Relaxed surfaces of Y6SnS4 (Cmcm)

Miller indices refer to the conventional cell with roughly a = 4.0 Å, b = 13.1 Å, c = 20.1 Å. A slab's termination, or an adsorbate's site, needn't be the most stable one. Unless it was free, the lattice is the bulk crystal's, which may come from another functional.

A (130) slab with S6Y12 beyond the crystal's formula (S30Sn6Y48), relaxed in r2SCAN:
84
Lattice="8.8525 0 0 0 19.8704 0 0 0 26.9664" pbc="T T F"
Y 7.667 14.898 7.883
S 8.424 12.294 8.114
Y 2.185 13.098 8.127
S 8.449 17.5 8.131
Y 2.24 16.696 8.214
S 3.193 10.64 8.707
Y 5.824 11.613 8.779
Y 5.85 18.144 8.788
S 6.673 0.811 9.306
S 6.685 9.104 9.303
Y 0.516 10.027 9.289
Y 0.441 19.782 9.311
Y 4.078 1.734 9.787
S 1.39 2.415 9.761
S 1.376 7.478 9.784
Y 4.051 8.236 9.772
Sn 5.058 4.947 10.103
Y 7.615 3.168 10.286
Y 7.598 6.745 10.268
Y 5.209 14.912 10.33
Y 1.994 4.952 10.499
Sn 2.16 14.849 10.58
Y 8.386 13.1 10.877
Y 8.407 16.69 10.885
S 5.736 12.391 11.312
S 5.769 17.401 11.337
Y 3.057 11.698 11.412
Y 3.077 18.085 11.363
S 0.472 10.718 11.851
S 0.463 19.076 11.873
Y 6.659 9.939 12.044
Y 6.65 19.863 12.047
S 3.979 0.749 12.264
S 3.979 9.18 12.262
Y 1.405 1.745 12.547
Y 1.392 8.187 12.568
S 7.574 2.409 12.89
S 7.573 7.517 12.859
Y 4.938 3.203 13.02
Y 4.948 6.735 13.038
Y 8.254 4.966 13.375
Sn 2.429 4.977 13.502
Sn 8.183 14.894 13.464
Y 2.357 14.905 13.591
Y 5.663 13.135 13.928
Y 5.673 16.667 13.946
S 3.038 12.353 14.108
S 3.037 17.461 14.076
Y 0.367 11.683 14.398
Y 0.354 18.125 14.42
S 6.632 10.69 14.705
S 6.633 19.121 14.702
Y 3.961 0.007 14.92
Y 3.952 9.931 14.922
S 1.296 0.795 15.094
S 1.287 9.152 15.116
Y 7.534 1.785 15.603
S 4.842 2.47 15.629
Y 7.554 8.172 15.554
S 4.875 7.479 15.654
Y 2.205 3.181 16.082
Y 2.225 6.771 16.089
Sn 8.451 5.021 16.386
Y 8.617 14.918 16.468
Y 5.402 4.959 16.637
Y 3.014 13.125 16.698
Y 2.996 16.702 16.681
Sn 5.554 14.923 16.864
Y 6.56 11.635 17.194
S 0.382 12.392 17.182
S 0.369 17.456 17.206
Y 6.533 18.136 17.18
Y 1.318 0.088 17.655
Y 1.243 9.843 17.678
S 3.926 10.767 17.663
S 3.938 19.059 17.66
Y 4.761 1.726 18.178
Y 4.788 8.258 18.188
S 7.418 9.23 18.259
S 2.162 2.37 18.835
Y 8.371 3.175 18.752
Y 8.426 6.772 18.839
S 2.187 7.577 18.853
Y 2.944 4.972 19.084

A (130) slab with S8Y10 beyond the crystal's formula (S32Sn6Y46), relaxed in r2SCAN:
84
Lattice="8.8525 0 0 0 19.8704 0 0 0 26.3718" pbc="T T F"
S 2.333 12.233 7.842
S 2.333 17.572 7.842
Y 4.922 12.989 7.908
Y 4.922 16.817 7.908
S 5.956 10.57 8.388
Y 8.585 11.582 8.444
Y 8.585 18.223 8.444
S 5.956 19.235 8.388
S 0.583 0.844 9.016
S 0.583 9.091 9.016
Y 3.281 9.97 9.006
Y 3.281 19.836 9.006
Y 6.81 1.731 9.482
S 4.128 2.488 9.51
S 4.128 7.447 9.51
Y 6.81 8.204 9.482
Sn 7.811 4.968 9.832
Y 1.499 3.188 10.015
Y 1.499 6.747 10.015
Sn 4.834 14.903 10.211
Y 7.837 14.903 10.211
Y 4.761 4.968 10.264
Y 2.303 13.079 10.528
Y 2.303 16.726 10.528
S 8.512 12.382 10.965
S 8.512 17.423 10.965
Y 5.829 11.686 11.09
Y 5.829 18.119 11.09
S 3.226 10.719 11.542
S 3.226 19.086 11.542
Y 0.562 9.948 11.731
Y 0.562 19.857 11.731
S 6.728 0.768 11.969
S 6.728 9.167 11.969
Y 4.135 1.754 12.294
Y 4.135 8.181 12.294
S 1.469 2.41 12.595
S 1.469 7.526 12.595
Y 7.706 3.2 12.79
Y 7.706 6.735 12.79
Y 2.116 4.968 13.14
Sn 2.093 14.903 13.098
Y 5.154 14.903 13.232
Sn 5.176 4.968 13.274
Y 8.416 13.136 13.582
Y 8.416 16.67 13.582
S 5.801 12.345 13.777
S 5.801 17.461 13.777
Y 3.135 11.69 14.078
Y 3.135 18.116 14.078
S 0.542 10.703 14.403
S 0.542 19.102 14.403
Y 6.707 0.013 14.641
Y 6.707 9.922 14.641
S 4.044 0.784 14.83
S 4.044 9.151 14.83
Y 1.441 1.751 15.282
Y 1.441 8.184 15.282
S 7.611 2.447 15.407
S 7.611 7.488 15.407
Y 4.966 3.144 15.843
Y 4.966 6.791 15.843
Y 2.509 14.903 16.108
Sn 2.435 4.968 16.161
Y 8.285 4.968 16.16
Y 5.77 13.124 16.356
Y 5.77 16.682 16.356
Sn 8.311 14.903 16.54
Y 0.459 11.666 16.889
S 3.141 12.423 16.862
S 3.141 17.382 16.862
Y 0.459 18.139 16.889
Y 3.988 0.035 17.366
Y 3.988 9.901 17.366
S 6.687 10.78 17.356
S 6.687 19.026 17.356
Y 7.537 1.647 17.928
Y 7.537 8.288 17.928
S 1.313 0.635 17.984
S 1.313 9.3 17.984
S 4.937 2.298 18.53
Y 2.347 3.054 18.464
Y 2.347 6.881 18.464
S 4.937 7.637 18.53

A (130) slab with S4SnY4 beyond the crystal's formula (S32Sn8Y46), relaxed in r2SCAN:
86
Lattice="8.8525 0 0 0 19.8704 0 0 0 27.1438" pbc="T T F"
Sn 1.58 14.608 7.543
Y 4.446 14.952 8.087
S 5.224 12.366 8.249
Y 7.901 13.135 8.276
S 4.945 17.543 8.338
Y 2.541 11.785 8.79
Y 2.321 18.051 8.826
S 8.766 10.678 8.862
S 8.652 19.133 8.932
S 3.391 9.17 9.341
S 3.297 0.756 9.369
Y 6.081 10.052 9.384
Y 6.019 19.776 9.358
Y 0.705 1.69 9.88
S 6.877 2.439 9.855
S 6.927 7.504 9.863
Y 0.768 8.27 9.856
Sn 1.734 4.981 10.148
Y 4.235 3.164 10.328
Y 4.27 6.782 10.309
Y 7.527 4.966 10.527
Sn 7.607 14.975 10.601
Y 1.841 14.859 10.699
Y 5.11 13.131 11.042
Y 5.007 16.682 11.06
S 2.458 12.348 11.418
S 2.367 17.42 11.403
Y 8.61 11.701 11.568
Y 8.582 18.148 11.564
S 6.007 10.731 11.94
S 5.977 19.068 11.906
Y 3.347 9.91 12.123
Y 3.299 19.866 12.108
S 0.636 0.76 12.369
S 0.654 9.186 12.36
Y 6.9 1.722 12.632
Y 6.907 8.212 12.634
S 4.249 2.423 12.916
S 4.263 7.49 12.908
Y 1.624 3.2 13.082
Y 1.633 6.73 13.075
Y 4.916 4.958 13.506
Sn 7.962 4.973 13.518
Sn 4.818 14.898 13.626
Y 7.865 14.912 13.638
Y 2.295 13.141 14.068
Y 2.304 16.671 14.062
S 8.517 12.38 14.236
S 8.532 17.448 14.228
Y 5.873 11.658 14.509
Y 5.88 18.148 14.512
S 3.274 10.684 14.784
S 3.292 19.111 14.775
Y 0.629 0.004 15.035
Y 0.581 9.961 15.021
S 6.804 0.802 15.238
S 6.774 9.14 15.204
Y 4.198 1.723 15.58
Y 4.171 8.17 15.576
S 1.561 2.45 15.74
S 1.47 7.523 15.726
Y 7.773 3.188 16.084
Y 7.67 6.739 16.101
Y 2.087 5.012 16.445
Sn 5.173 4.896 16.543
Y 5.254 14.904 16.617
Y 8.511 13.088 16.834
Y 8.545 16.706 16.816
Sn 2.194 14.889 16.995
Y 3.159 11.601 17.288
S 5.854 12.367 17.281
S 5.903 17.432 17.288
Y 3.223 18.181 17.264
Y 6.762 0.095 17.786
Y 6.699 9.819 17.76
S 0.537 10.701 17.803
S 0.631 19.114 17.775
S 4.129 0.737 18.212
Y 1.607 1.82 18.318
S 4.015 9.192 18.282
Y 1.387 8.086 18.354
S 7.835 2.327 18.806
Y 4.879 6.735 18.868
S 7.556 7.505 18.895
Y 8.334 4.918 19.057
Sn 2.348 5.263 19.601
